Relaxed crystal structures

V3CoSi4 (R3), relaxed in PBEsol:
{"group": "R3", "cell": {"a": 6.559, "c": 7.973}, "sites": [["Co", "3a", 0, 0, 0.137], ["V", "9b", 0.3543, 0.4424, 0.2837], ["Si", "3a", 0, 0, 0.8571], ["Si", "9b", 0.9526, 0.2209, 0.3755]]}
